Computed properties of Fr2Pd2Br3Cl3 (R-3m)

Fr2Pd2Br3Cl3 was derived from FrPdBr3 (Pm-3m; itself a constructed crystal) by making a 1 + 1 superlattice of Br and Cl (111) planes (on the ordered crystal's own axes).

r2SCAN: meta-GGA DFT (VASP), gave the structure
HSE06: hybrid DFT (VASP), at the r2SCAN geometry
PBEsol: plane-wave DFT (VASP), relaxed for itself
PET-MAD-S 1.6: machine-learned potential, relaxed for itself

Computing times, on virtual CPUs of a shared Intel Xeon server
Method | k-points | One run
r2SCAN (VASP) | 5×5×5 | 3.1 min on 2 CPUs
PBEsol (VASP) | 5×5×5 | 2.3 min on 1 CPU
OFR2 (VASP) | 5×5×5 | 1.9 min on 2 CPUs
TPSS (VASP) | 5×5×5 | 4 min on 2 CPUs
HSE06 (VASP) | 6×6×6 | 17 min on 16 CPUs
PET-MAD-S 1.6 | n/a | under 1 s on 1 CPU
One run is the wall time to compute the 10-atom cell from scratch, at fixed geometry with those k-points, plus any analysis of its bands, orbitals and charges, which differs between methods. HSE06 (VASP) takes its exact exchange from every second k-point along each axis.

The formation energy's elemental references include the Br2 molecule. HSE06 tends to make a metal's bands too wide and its moments too large, so a GGA is often nearer to measurement. The density of states is a broadened average over interpolated bands, and can be 20% or more from the value at the Fermi level itself. A review of the runs doubts the density of states from PBEsol (VASP), as the k-mesh, or the interpolation on it, may be too coarse.

The crystal is trigonal (R-3m). Its primitive cell in POSCAR format:
Fr2Pd2Br3Cl3
1.0
7.3269 0 0
-3.6635 6.3453 0
3.6635 -2.1151 5.9754
Cl Br Pd Fr
3 3 2 2
Direct
0.5 0.5 0
0.5 0 0
0 0.5 0
0 0 0.5
0 0.5 0.5
0.5 0 0.5
0.2534 0.7466 0.2397
0.7466 0.2534 0.7603
0 0 0
0.5 0.5 0.5

Formation energy (eV/atom): r2SCAN gives −1.233, PBEsol gives −1.084, PET-MAD-S 1.6 gives −1.331
Volume per atom (Å³): r2SCAN gives 27.78, PBEsol gives 26.49, PET-MAD-S 1.6 gives 27.44
Bulk modulus (GPa): PET-MAD-S 1.6 gives 48
Density of states within 0.4 eV of E_F (states/eV per atom): r2SCAN gives 0.25, HSE06 gives 0.19, PBEsol gives 0.29

It has no band gap in r2SCAN, and the states at the Fermi level are mainly Pd d. It has none in HSE06 either.

At 0 K, PET-MAD-S 1.6 finds no imaginary vibration in a supercell of 80 atoms.